Relaxed surfaces of Sn2Sb2Na (R-3m)

Miller indices refer to the conventional cell with roughly a = 4.3 Å, c = 59.7 Å. A slab's termination, or an adsorbate's site, needn't be the most stable one. Unless it was free, the lattice is the bulk crystal's, which may come from another functional.

A (0001) slab (2 Na, 4 Sb and 4 Sn atoms), relaxed in r2SCAN+rVV10:
10
Lattice="4.2981 0 0 -2.149 3.7222 0 0 0 31.6434" pbc="T T F"
Sn 0 0 7.572
Sb 0 2.481 9.016
Na 0 0 11.113
Sb 2.149 1.241 13.215
Sn 0 0 14.694
Sn 0 2.481 16.95
Sb 2.149 1.241 18.428
Na 0 2.481 20.531
Sb 0 0 22.627
Sn 0 2.481 24.072

A (1 1 -2 12) slab (12 Na, 24 Sb and 24 Sn atoms), relaxed in r2SCAN+rVV10 with the first 22 atoms held:
60
Lattice="7.4445 0 0 2.4815 21.6403 0 0 0 26.3127" pbc="T T F"
Sn 6.204 20.324 11.014
Na 2.481 4.88 11.354
Na 2.481 16.205 11.573
Sn 6.204 0.762 11.914
Sn 6.204 11.936 12.067
Sb 7.444 6.982 12.264
Sb 7.444 18.101 12.393
Sb 1.241 2.131 12.506
Sb 8.685 13.25 12.636
Sn 2.481 8.296 12.833
Sn 2.481 19.47 12.986
Na 6.204 4.027 13.327
Na 6.204 15.352 13.545
Sn 4.963 21.549 13.886
Sn 2.481 11.082 14.039
Sb 3.722 6.128 14.236
Sb 3.722 17.247 14.366
Sb 4.963 1.278 14.478
Sb 4.963 12.397 14.608
Sn 6.204 7.442 14.805
Sn 6.204 18.616 14.958
Na 2.481 3.173 15.299
Sn 6.388 12.903 7.944
Na 1.613 7.222 7.992
Na 2.024 17.636 8
Sn 6.584 2.222 8.146
Sb 7.219 19.868 8.346
Sb 7.344 10.016 8.374
Sn 2.797 10.444 8.526
Sb 8.64 14.655 8.504
Sb 1.193 4.156 8.557
Sn 9.53 21.073 9.411
Na 5.976 5.701 9.618
Na 6.441 16.857 9.646
Sn 2.306 1.75 9.817
Sn 2.542 12.821 10.105
Sb 3.708 8.217 10.268
Sb 4.925 2.907 10.429
Sb 5.134 13.939 10.436
Sb 3.745 18.93 10.398
Sn 6.292 9.287 10.883
Na 2.444 14.437 15.584
Sn 8.705 20.607 15.766
Sn 6.184 10.11 15.906
Sb 7.452 16.371 16.283
Sb 1.168 0.525 16.45
Sb 7.173 5.484 16.599
Sb 1.3 11.174 16.618
Sn 2.551 6.637 16.816
Sn 3.458 17.582 17.308
Sn 5.147 19.975 17.34
Na 5.804 1.996 17.531
Sb 4.469 4.922 18.002
Na 6.14 12.82 18.012
Sn 2.242 9.053 18.39
Sb 5.582 15.941 18.384
Sb 5.104 9.593 18.452
Sb 7.624 20.47 18.532
Sn 8.22 17.613 18.828
Sn 6.321 6.947 19.072

A (01-15) slab (6 Na, 12 Sb and 12 Sn atoms), relaxed in r2SCAN+rVV10 with the first 10 atoms held:
30
Lattice="4.2981 0 0 2.149 20.8062 0 0 0 24.5734" pbc="T T F"
Sn 2.149 0.339 10.963
Sn 2.149 10.189 11.44
Sb 4.298 6.233 11.504
Sb 4.298 16.14 11.999
Na 2.149 3.892 12.073
Na 2.149 13.585 12.501
Sb 4.298 1.336 12.574
Sn 2.149 7.287 13.133
Sb 4.298 11.243 13.069
Sn 2.149 17.137 13.611
Sn 4.298 0.126 7.145
Sb 2.149 6.837 8.031
Sn 4.298 10.891 8.067
Sb 2.149 18.176 8.403
Sb 2.149 1.611 8.504
Na 4.298 4.438 8.597
Na 4.298 14.66 9.033
Sn 4.298 8.156 9.34
Sb 2.149 12.316 9.425
Sn 4.298 18.382 10.213
Sn 2.149 19.9 14.361
Sb 2.149 5.161 15.148
Sn 4.298 9.321 15.234
Na 4.298 2.817 15.54
Na 4.298 13.039 15.976
Sb 2.149 15.865 16.07
Sb 4.298 20.107 16.171
Sn 4.298 6.585 16.507
Sb 2.149 10.64 16.542
Sn 4.298 17.351 17.428

A (01-18) slab (16 Na, 32 Sb and 32 Sn atoms), relaxed in r2SCAN+rVV10 with the first 30 atoms held:
80
Lattice="8.5961 0 0 0 22.2021 0 0 0 28.0629" pbc="T T F"
Sb 0 5.425 12.217
Sb 4.298 5.425 12.217
Na 2.149 3.023 12.403
Na 6.447 3.023 12.403
Sb 0 0.42 12.49
Sb 4.298 0.42 12.49
Sn 0 17.516 12.712
Sn 4.298 17.516 12.712
Sn 2.149 9.341 12.787
Sn 6.447 9.341 12.787
Sn 2.149 6.205 13.994
Sn 6.447 6.205 13.994
Sn 0 20.232 14.069
Sn 4.298 20.232 14.069
Sb 0 15.126 14.291
Sb 4.298 15.126 14.291
Na 2.149 12.523 14.377
Na 6.447 12.523 14.377
Sb 0 10.121 14.564
Sb 4.298 10.121 14.564
Sb 2.149 3.761 15.546
Sb 6.447 3.761 15.546
Na 0 1.359 15.733
Na 4.298 1.359 15.733
Sb 2.149 20.958 15.819
Sb 6.447 20.958 15.819
Sn 2.149 15.852 16.041
Sn 6.447 15.852 16.041
Sn 0 7.676 16.116
Sn 4.298 7.676 16.116
Sn 4.243 0.106 6.94
Sn 8.537 0.107 6.939
Na 2.111 16.649 7.542
Sb 4.236 19.42 7.748
Sb 0.023 19.423 7.751
Sb 0.732 13.692 8.048
Sb 3.485 13.677 8.037
Na 6.403 15.116 8.075
Sb 2.084 1.324 8.524
Sb 6.384 1.279 8.566
Na 4.13 3.742 9.093
Na 8.402 3.745 9.096
Sn 0.046 11.132 9.416
Sn 4.133 11.133 9.433
Sn 6.429 19.248 9.521
Sn 2.132 19.354 9.633
Sb 1.817 6.168 9.668
Sb 6.104 6.186 9.663
Sn 3.939 7.913 10.576
Sn 8.251 7.902 10.571
Sn 6.444 21.819 10.8
Sn 2.147 21.927 10.797
Sb 2.145 16.816 10.926
Sb 6.441 16.768 10.904
Sb 6.395 11.85 11.14
Na 0.025 14.204 11.164
Na 4.192 14.196 11.163
Sb 2.085 11.78 11.335
Sn 2.144 18.449 17.236
Sn 6.442 18.448 17.232
Sn 4.281 4.547 17.329
Sn 8.581 4.544 17.328
Na 4.294 11.336 17.684
Na 8.59 11.334 17.687
Sb 2.154 8.468 17.983
Sb 6.452 8.454 17.988
Sb 2.144 14.087 18.195
Sb 6.443 14.084 18.194
Na 2.162 21.991 18.901
Na 6.461 21.985 18.903
Sn 2.083 5.882 19.037
Sn 6.386 5.865 19.037
Sb 0.01 2.243 19.145
Sb 4.313 2.242 19.142
Sb 4.295 18.281 19.056
Sb 8.589 18.281 19.055
Sn 4.294 15.325 19.789
Sn 8.59 15.326 19.79
Sn 2.158 3.388 20.764
Sn 6.453 3.39 20.777

A (1 0 -1 22) slab (10 Na, 20 Sb and 20 Sn atoms), relaxed in r2SCAN+rVV10 with the first 16 atoms held:
50
Lattice="4.2981 0 0 0 33.7565 0 0 0 25.504" pbc="T T F"
Sb 0 13.064 11.096
Sn 2.149 26.866 11.106
Sn 2.149 11.218 11.524
Sn 0 6.422 11.79
Sb 2.149 4.576 12.218
Sn 0 24.53 12.208
Na 2.149 1.222 12.609
Sb 2.149 22.649 12.684
Sb 2.149 31.757 12.82
Na 2.149 19.428 12.895
Sb 2.149 16.074 13.286
Sn 0 29.876 13.296
Sn 0 14.228 13.714
Sn 2.149 9.432 13.98
Sb 0 7.586 14.408
Sn 2.149 27.54 14.398
Sn 0 0.089 7.806
Sb 2.149 32.079 7.888
Sn 0 17.876 8.094
Na 2.149 29.002 8.224
Sb 2.149 25.823 8.364
Na 2.149 12.921 8.483
Sb 2.149 16.093 8.465
Sn 0 7.75 9.129
Sb 2.149 9.694 9.153
Sn 0 24.17 9.257
Sn 2.149 3.597 9.463
Sn 2.149 21.611 9.968
Sb 0 1.751 10.123
Sb 0 19.686 10.375
Na 0 32.081 10.496
Sb 0 28.763 10.659
Na 0 16.428 10.967
Na 0 4.222 14.537
Sb 0 25.644 14.845
Na 0 22.325 15.008
Sb 0 0.964 15.129
Sb 0 18.899 15.381
Sn 2.149 32.796 15.536
Sn 2.149 17.053 16.041
Sn 0 30.237 16.247
Sb 2.149 10.957 16.351
Sn 0 12.9 16.375
Sb 2.149 4.558 17.039
Na 2.149 7.729 17.021
Sb 2.149 28.584 17.14
Na 2.149 25.405 17.28
Sn 0 2.775 17.41
Sb 2.149 22.328 17.616
Sn 0 20.561 17.698

A (1 0 -1 19) slab (10 Na, 20 Sb and 20 Sn atoms), relaxed in r2SCAN+rVV10 with the first 16 atoms held:
50
Lattice="4.2981 0 0 -2.149 30.8245 0 0 0 25.8781" pbc="T T F"
Sb 0 15.68 10.932
Na 0 18.908 10.951
Sn 2.149 13.77 11.274
Sn 0 11.361 12.206
Na 2.149 6.223 12.529
Sb 2.149 9.451 12.548
Sb 2.149 2.85 12.681
Sn 0 27 12.901
Sn 0 0.978 12.977
Sb 2.149 25.128 13.197
Sb 2.149 18.527 13.33
Na 2.149 21.755 13.349
Sn 0 16.616 13.672
Sn 2.149 14.208 14.605
Na 0 9.07 14.927
Sb 0 12.298 14.946
Sn 0 4.994 7.591
Na 2.149 0.067 7.777
Sn 2.149 25.613 7.842
Sb 2.149 3.172 7.883
Sb 0 27.563 8.012
Sn 0 21 8.256
Sb 2.149 12.902 8.475
Na 2.149 16.106 8.514
Sb 2.149 19.21 8.497
Sn 0 11.18 9.235
Sn 2.149 8.562 9.773
Sb 0 6.609 10.045
Na 0 3.291 10.297
Sn 2.149 24.252 10.428
Sb 2.149 30.521 10.431
Sn 0 28.658 10.58
Sb 0 22.418 10.805
Sb 0 5.559 15.073
Sn 2.149 30.145 15.298
Sb 0 28.281 15.447
Sn 2.149 3.726 15.45
Na 0 24.687 15.581
Sb 0 21.369 15.834
Sn 2.149 19.416 16.105
Sn 0 16.798 16.643
Sb 2.149 8.768 17.381
Na 2.149 11.871 17.364
Sb 2.149 15.076 17.403
Sn 0 6.977 17.622
Sb 0 0.414 17.866
Sn 2.149 2.364 18.036
Sb 2.149 24.806 17.995
Na 2.149 27.91 18.101
Sn 0 22.984 18.287

A (1 1 -2 12) slab (12 Na, 24 Sb and 24 Sn atoms), relaxed in r2SCAN+rVV10 with the first 22 atoms held:
60
Lattice="7.4445 0 0 2.4815 21.6403 0 0 0 26.4347" pbc="T T F"
Na 2.481 13.417 11.136
Na 7.444 3.102 11.354
Sn 6.204 9.299 11.695
Sn 6.204 20.473 11.848
Sb 7.444 15.518 12.045
Sb 4.963 4.997 12.175
Sb 1.241 10.668 12.288
Sb 6.204 0.147 12.417
Sn 2.481 16.832 12.614
Sn 7.444 6.366 12.767
Na 6.204 12.563 13.108
Na 3.722 2.248 13.327
Sn 2.481 8.445 13.667
Sn 2.481 19.619 13.82
Sb 3.722 14.665 14.018
Sb 1.241 4.143 14.147
Sb 4.963 9.814 14.26
Sb 4.963 20.933 14.389
Sn 6.204 15.979 14.586
Sn 3.722 5.513 14.74
Na 2.481 11.709 15.08
Na 7.444 1.394 15.299
Sn 6.072 10.361 7.631
Na 7.069 4.517 7.8
Sn 6.368 21.45 7.754
Sb 4.845 6.763 8.082
Sb 7.302 18.591 8.204
Sn 2.747 18.937 8.28
Sb 6.129 1.583 8.354
Na 6.344 15.426 8.415
Sb 7.547 12.526 8.84
Sn 7.135 7.941 9.241
Na 3.955 3.763 9.417
Sn 1.96 10.288 9.481
Sn 2.529 21.328 9.875
Sb 3.674 16.781 10.038
Sb 5.09 11.522 10.114
Sb 2.629 0.838 10.231
Sb 1.338 5.843 10.211
Sn 3.83 7.252 10.728
Sn 6.255 17.836 10.717
Sn 6.096 7.559 15.707
Sn 6.152 18.616 15.717
Sb 1.143 8.968 16.223
Sb 7.297 13.973 16.203
Sb 4.836 3.289 16.321
Sb 8.733 19.67 16.397
Sn 2.434 15.123 16.56
Sn 0.522 4.523 16.953
Na 5.971 11.048 17.018
Sn 2.791 6.871 17.193
Sb 2.379 2.285 17.595
Na 6.064 21.025 18.02
Sb 3.797 13.228 18.08
Sn 2.216 17.514 18.155
Sb 5.106 17.861 18.231
Sb 5.081 8.048 18.352
Na 2.857 10.294 18.635
Sn 6.04 15.001 18.68
Sn 3.854 4.45 18.804

A (21-37) slab (16 Na, 32 Sb and 32 Sn atoms), relaxed in r2SCAN+rVV10 with the first 30 atoms held:
80
Lattice="11.3716 0 0 -5.6858 20.1292 0 0 0 26.0176" pbc="T T F"
Na 1.625 15.189 11.087
Sn 3.249 1.957 11.373
Sb 8.123 7.819 11.355
Sb 5.686 3.446 11.602
Sn -0.812 9.368 11.574
Sb -4.874 17.601 11.639
Sn 1.625 11.679 11.667
Sb 4.061 13.228 11.887
Sn -2.437 19.09 11.868
Na -0.812 5.858 12.154
Na -2.437 15.418 12.475
Sb 4.061 8.049 12.743
Sn 10.559 2.186 12.761
Sb 1.625 3.676 12.99
Sn 6.498 9.597 12.962
Sb 2.437 17.83 13.027
Sn -2.437 11.908 13.055
Sb 0 13.457 13.275
Sn 4.874 19.32 13.256
Na 6.498 6.088 13.542
Na 4.874 15.648 13.863
Sn 6.498 2.416 14.149
Sb 0 8.278 14.131
Sb 8.935 3.905 14.378
Sn 2.437 9.827 14.35
Sn 4.874 12.138 14.443
Sb -1.625 18.06 14.415
Sn 0.812 19.549 14.644
Sb 7.31 13.686 14.663
Na 2.437 6.317 14.93
Sn 0.426 10.011 7.546
Sn -2.069 19.19 7.806
Sn -0.282 1.324 8.295
Sb 4.939 7.343 8.26
Sb 3.58 11.202 8.272
Na -1.455 15.029 8.527
Sb -4.004 17.193 8.524
Sb 2.565 1.76 8.639
Na 0.662 4.623 8.599
Sb 2.803 17.267 8.724
Sb 1.155 12.533 8.962
Sn -1.946 10.759 9.118
Sn 6.939 9.116 9.152
Sn 5.121 18.722 9.198
Na 5.125 15.091 9.442
Na 7.186 5.383 9.521
Sn 7.135 1.802 9.578
Sb 0.695 7.824 9.567
Sn 3.299 8.858 10.037
Sb -0.763 17.827 10.048
Sb 9.697 3.093 10.159
Sn 5.693 11.536 10.347
Sb -3.191 13.008 10.281
Sn 1.705 19.132 10.549
Na 3.576 5.623 10.776
Na 0.485 15.883 15.242
Sn 2.356 2.374 15.469
Sb 7.252 8.498 15.737
Sn -1.631 9.97 15.67
Sb 5.736 18.413 15.859
Sb 4.825 3.679 15.969
Sn 0.762 12.648 15.98
Sn -3.074 19.704 16.44
Sb 3.366 13.682 16.451
Na -3.125 16.123 16.497
Na -1.063 6.415 16.575
Sn 10.312 2.784 16.819
Sn 6.007 10.747 16.9
Sn -2.877 12.39 16.866
Sb 2.906 8.973 17.056
Sb 1.258 4.239 17.294
Na 3.399 16.883 17.419
Sb 1.497 19.746 17.378
Sb 8.065 4.313 17.494
Na 5.516 6.476 17.491
Sn 10.029 0.053 17.723
Sb 0.481 10.304 17.746
Sb -0.878 14.162 17.758
Sn 6.131 2.315 18.212
Sn 3.635 11.494 18.472

A (1 1 -2 18) slab (12 Na, 24 Sb and 24 Sn atoms), relaxed in r2SCAN+rVV10 with the first 22 atoms held:
60
Lattice="7.4445 0 0 2.4815 23.6785 0 0 0 25.2429" pbc="T T F"
Sb 4.963 19.131 10.623
Sb 7.444 11.842 11.015
Sb 1.241 0.276 11.192
Sn 2.481 4.597 11.436
Na 6.204 8.751 11.57
Sn 6.204 16.76 11.646
Sn 2.481 13.043 11.795
Na 2.481 21.052 11.87
Sn 3.722 1.527 12.005
Sb 4.963 5.849 12.248
Sb 8.685 17.961 12.426
Sb 3.722 10.672 12.817
Sb 7.444 22.784 12.995
Sn 6.204 3.427 13.238
Na 2.481 7.581 13.373
Sn 2.481 15.59 13.448
Sn 6.204 11.873 13.597
Na 6.204 19.882 13.673
Sn 7.444 0.357 13.807
Sb 1.241 4.678 14.051
Sb 4.963 16.791 14.228
Sb 7.444 9.501 14.62
Sb 7.236 15.714 7.764
Sn 2.706 15.887 7.844
Sn 2.767 6.574 7.947
Sn 6.275 18.555 8.001
Na 5.757 11.197 8.223
Na 9.705 22.866 8.194
Sb 1.534 1.743 8.304
Sb 5.046 8.186 8.503
Sn 3.509 3.691 8.811
Sb 8.565 20.119 8.786
Sb 3.627 13.442 9.231
Sb 5.044 1.372 9.405
Sn 6.235 5.843 9.64
Sn 2.503 17.953 9.85
Na 2.677 9.869 9.885
Sn 6.238 14.349 10.015
Na 6.338 22.01 10.106
Sn 7.322 2.819 10.358
Sb 1.302 7.052 10.408
Sb 3.661 21.581 14.835
Sn 2.604 2.136 14.885
Na 6.069 6.622 15.137
Sn 6.169 14.284 15.228
Sn 2.46 10.679 15.393
Na 2.286 18.763 15.358
Sn 6.173 22.79 15.603
Sb 4.882 3.582 15.838
Sb 8.781 15.191 16.012
Sn 6.417 1.264 16.432
Sb 3.843 8.514 16.457
Sb 7.361 20.446 16.74
Sb 0.948 3.211 16.939
Na 2.702 5.767 17.049
Na 6.65 17.436 17.02
Sn 6.133 10.077 17.242
Sn 9.64 22.058 17.296
Sn 2.257 12.746 17.399
Sb 5.171 12.919 17.478

A (1 1 -2 15) slab (12 Na, 24 Sb and 24 Sn atoms), relaxed in r2SCAN+rVV10 with the first 24 atoms held:
60
Lattice="7.4445 0 0 -1.2407 22.5803 0 0 0 26.0806" pbc="T T F"
Sb 1.241 7.974 11.008
Sn 0 3.647 11.11
Sb 0 12.827 11.19
Na 2.481 22.076 11.307
Sn 6.204 17.78 11.426
Sn 2.481 14.086 11.872
Na 6.204 9.79 11.991
Sb 1.241 19.039 12.108
Sn 2.481 5.639 12.188
Sb 1.241 1.312 12.29
Sb 4.963 6.951 12.898
Sn 3.722 2.624 13
Sb 3.722 11.804 13.08
Na 6.204 21.053 13.198
Sn 2.481 16.757 13.317
Sn 6.204 13.064 13.762
Na 2.481 8.768 13.881
Sb 4.963 18.017 13.998
Sn 6.204 4.616 14.078
Sb 4.963 0.289 14.18
Sb 1.241 5.929 14.788
Sn 0 1.602 14.89
Sb 0 10.782 14.97
Na 2.481 20.03 15.088
Sn -1.05 19.223 7.539
Sb -0.159 16.354 7.61
Sn 2.739 16.624 7.721
Na 3.272 1.293 7.871
Sb 1.205 20.907 8.24
Sb 1.026 3.471 8.427
Na 5.776 12.076 8.397
Sn 2.928 7.408 8.708
Sb 5.149 9.127 9.036
Sb 3.649 14.313 9.296
Na 0.191 0.365 9.409
Sn 2.553 18.851 9.544
Sn 3.347 4.537 9.598
Sn 6.272 15.259 9.997
Sb 5.111 19.982 10.09
Sn 6.161 6.696 10.244
Na 2.671 10.752 10.219
Sb 4.993 2.313 10.381
Sn 6.19 15.595 15.163
Sn 2.456 12.028 15.641
Na 6.063 7.949 15.709
Sn 2.538 3.446 15.8
Sb 1.349 16.563 15.906
Sb -0.194 21.832 16.347
Sb 4.822 4.955 16.62
Sn 4.055 0.543 16.912
Sb 3.868 9.98 16.887
Na -0.977 18.498 16.997
Sn 6.46 2.801 17.415
Sn 6.153 11.606 17.544
Sn 2.269 14.243 17.477
Sb 5.181 14.466 17.535
Na 2.755 7.311 17.723
Sb 4.736 21.01 17.732
Sb 0.965 4.804 17.751
Sn 0.209 0.41 18.894

A (1 1 -2 15) slab (12 Na, 24 Sb and 24 Sn atoms), relaxed in r2SCAN+rVV10 with the first 22 atoms held:
60
Lattice="7.4445 0 0 -1.2407 22.5803 0 0 0 25.5529" pbc="T T F"
Sb 3.722 20.824 10.582
Sb 1.241 3.883 11.19
Sn 6.204 22.137 11.292
Sb 0 8.736 11.373
Na 2.481 17.985 11.49
Sn 6.204 13.689 11.609
Sn 2.481 9.996 12.054
Na 6.204 5.7 12.173
Sb 1.241 14.949 12.29
Sn 2.481 1.548 12.37
Sb 0 19.802 12.473
Sb 4.963 2.861 13.08
Sn 2.481 21.114 13.183
Sb 3.722 7.714 13.263
Na 6.204 16.963 13.38
Sn 2.481 12.666 13.499
Sn 6.204 8.973 13.944
Na 2.481 4.677 14.063
Sb 4.963 13.926 14.18
Sn 6.204 0.526 14.26
Sb 3.722 18.779 14.363
Sb 1.241 1.838 14.97
Sn 6.348 15.005 7.612
Sb -0.211 5.827 7.822
Na 6.281 8.838 7.802
Sb -0.171 12.112 7.801
Sn 7.152 1.623 7.877
Sn 2.719 12.469 7.897
Na 2.128 19.646 8.034
Sn 1.854 3.765 8.366
Sb 1.11 16.743 8.432
Sb -0.036 21.879 8.671
Sb 4.948 5.098 9.206
Sb 3.656 10.185 9.477
Sn 3.564 0.627 9.698
Sn 2.499 14.691 9.715
Na 6.324 18.767 9.692
Na 2.37 6.84 10.007
Sn 6.245 11.156 10.247
Sb 5.08 15.802 10.163
Sn 6.102 2.732 10.449
Sn 6.305 19.931 15.104
Sn 6.163 11.506 15.306
Sb -0.117 6.86 15.39
Na 2.593 15.823 15.546
Sn 2.464 7.972 15.838
Na 6.083 3.895 15.861
Sn 1.399 22.035 15.855
Sb 1.307 12.477 16.076
Sb 0.015 17.564 16.347
Sb 4.999 0.783 16.882
Sb 3.853 5.919 17.121
Sn 3.109 18.897 17.187
Na 2.835 3.016 17.519
Sn 2.244 10.193 17.656
Sb 5.174 16.835 17.731
Sn 5.255 21.039 17.676
Sb 5.134 10.55 17.752
Na 6.127 13.824 17.751
Sn 6.059 7.657 17.941

A (1 0 -1 16) slab (8 Na, 16 Sb and 16 Sn atoms), relaxed in r2SCAN+rVV10 with the first 10 atoms held:
40
Lattice="4.2981 0 0 0 28.0804 0 0 0 25.134" pbc="T T F"
Sb 2.149 20.293 12.028
Sn 0 18.361 12.205
Sn 0 0.692 12.324
Na 2.149 23.508 12.323
Sb 2.149 26.882 12.459
Sb 0 7.361 12.675
Sn 2.149 5.471 12.81
Na 0 10.734 12.811
Sn 2.149 15.882 12.929
Sb 0 13.949 13.106
Sn 2.149 27.678 7.252
Sb 0 1.54 7.532
Na 0 4.941 7.619
Sn 2.149 9.916 7.816
Sb 0 8.083 7.916
Sb 0 17.75 9.393
Na 0 21.039 9.73
Sn 2.149 25.994 9.666
Sb 0 24.193 9.91
Sn 2.149 15.921 9.964
Sn 0 2.472 10.146
Sb 2.149 4.329 10.203
Sn 0 13.295 10.258
Na 2.149 7.984 10.364
Sb 2.149 11.325 10.371
Sb 0 22.918 14.763
Na 0 26.259 14.77
Sb 0 1.834 14.931
Sn 2.149 20.948 14.876
Sn 2.149 3.691 14.988
Sb 2.149 10.05 15.224
Sn 0 18.322 15.17
Na 2.149 13.203 15.404
Sn 0 8.249 15.468
Sb 2.149 16.493 15.741
Sb 2.149 26.159 17.218
Sn 0 24.327 17.319
Na 2.149 1.222 17.515
Sb 2.149 4.623 17.602
Sn 0 6.565 17.882
